Relaxed structures from a DFT study of rock-salt MgO with 1 Be for Mg in 16 formula units; (111) film clamped to the lattice of VN

They can include metastable forms, forms that only their symmetry keeps from distorting, and reference structures, such as a clean host or a free molecule. Many lattices were held, and may come from another functional. Learned potentials proposed many of the starting structures, and made any amorphous part.

A crystal, started in the rock salt structure (BeMg15O16), relaxed in PBEsol while clamped as a (111) film:
{"group": "Cm", "cell": {"a": 8.281, "b": 11.503, "c": 7.108, "beta": 123.54}, "sites": [["Be", "2a", 0.434, 0, 0.6858], ["Mg", "2a", 0.2439, 0.5, 0.2413], ["Mg", "2a", 0.2458, 0, 0.2437], ["Mg", "2a", 0.4987, 0.5, 0.7496], ["Mg", "4b", 0.0014, 0.2528, 0.7553], ["Mg", "4b", 0.1189, 0.1268, 0.4972], ["Mg", "4b", 0.1263, 0.3776, 0.5056], ["Mg", "4b", 0.2484, 0.2497, 0.2501], ["Mg", "4b", 0.3667, 0.377, 0.9952], ["Mg", "4b", 0.379, 0.1249, 0.0001], ["O", "2a", 0.2525, 0.5, 0.7496], ["O", "2a", 0.2623, 0, 0.7449], ["O", "2a", 0.4982, 0, 0.2503], ["O", "2a", 0.499, 0.5, 0.2504], ["O", "4b", 0.0001, 0.2507, 0.2536], ["O", "4b", 0.125, 0.3732, 0.0033], ["O", "4b", 0.1266, 0.1243, 0.0008], ["O", "4b", 0.2485, 0.2497, 0.7496], ["O", "4b", 0.3758, 0.3735, 0.5021], ["O", "4b", 0.3779, 0.1157, 0.5138]]}

A crystal, started in the rock salt structure (BeMg15O16), relaxed in r2SCAN+rVV10 while clamped as a (111) film:
{"group": "Cm", "cell": {"a": 8.288, "b": 11.561, "c": 7.134, "beta": 124.16}, "sites": [["Be", "2a", 0.4272, 0, 0.679], ["Mg", "2a", 0.2438, 0.5, 0.2407], ["Mg", "2a", 0.2453, 0, 0.2423], ["Mg", "2a", 0.499, 0.5, 0.7497], ["Mg", "4b", 0.0018, 0.2526, 0.7561], ["Mg", "4b", 0.118, 0.1272, 0.4967], ["Mg", "4b", 0.127, 0.3777, 0.5058], ["Mg", "4b", 0.2486, 0.2495, 0.2504], ["Mg", "4b", 0.3663, 0.3773, 0.9951], ["Mg", "4b", 0.3796, 0.1252, 0.0006], ["O", "2a", 0.2546, 0.5, 0.7496], ["O", "2a", 0.262, 0, 0.7439], ["O", "2a", 0.4984, 0, 0.2502], ["O", "2a", 0.4989, 0.5, 0.2503], ["O", "4b", 0.0005, 0.2508, 0.2542], ["O", "4b", 0.1261, 0.3722, 0.0055], ["O", "4b", 0.1271, 0.1242, 0.0011], ["O", "4b", 0.2485, 0.2499, 0.7498], ["O", "4b", 0.3763, 0.3734, 0.5026], ["O", "4b", 0.3773, 0.1154, 0.5135]]}

A crystal, started in the rock salt structure (BeMg15O16), relaxed in LDA while clamped as a (111) film:
{"group": "Cm", "cell": {"a": 8.202, "b": 11.422, "c": 7.05, "beta": 123.79}, "sites": [["Be", "2a", 0.4373, 0, 0.6891], ["Mg", "2a", 0.244, 0.5, 0.2415], ["Mg", "2a", 0.2461, 0, 0.2443], ["Mg", "2a", 0.4988, 0.5, 0.7495], ["Mg", "4b", 0.0011, 0.2526, 0.7549], ["Mg", "4b", 0.1194, 0.1266, 0.4974], ["Mg", "4b", 0.126, 0.3774, 0.5051], ["Mg", "4b", 0.2484, 0.2496, 0.2502], ["Mg", "4b", 0.3668, 0.377, 0.9953], ["Mg", "4b", 0.3786, 0.1249, 0], ["O", "2a", 0.2518, 0.5, 0.7494], ["O", "2a", 0.2623, 0, 0.7451], ["O", "2a", 0.4981, 0, 0.2501], ["O", "2a", 0.499, 0.5, 0.2504], ["O", "4b", 0.1245, 0.3734, 0.0026], ["O", "4b", 0.1263, 0.1243, 0.0007], ["O", "4b", 0.2484, 0.2497, 0.7495], ["O", "4b", 0.3757, 0.3736, 0.5019], ["O", "4b", 0.378, 0.1158, 0.5138], ["O", "4b", 0.4999, 0.2494, 0.2533]]}
